Relaxed crystal structures

SiPo (R3m), relaxed in r2SCAN+rVV10:
{"group": "R3m", "cell": {"a": 4.192, "c": 10.851}, "sites": [["Si", "3a", 0, 0, 0], ["Po", "3a", 0, 0, 0.4677]]}
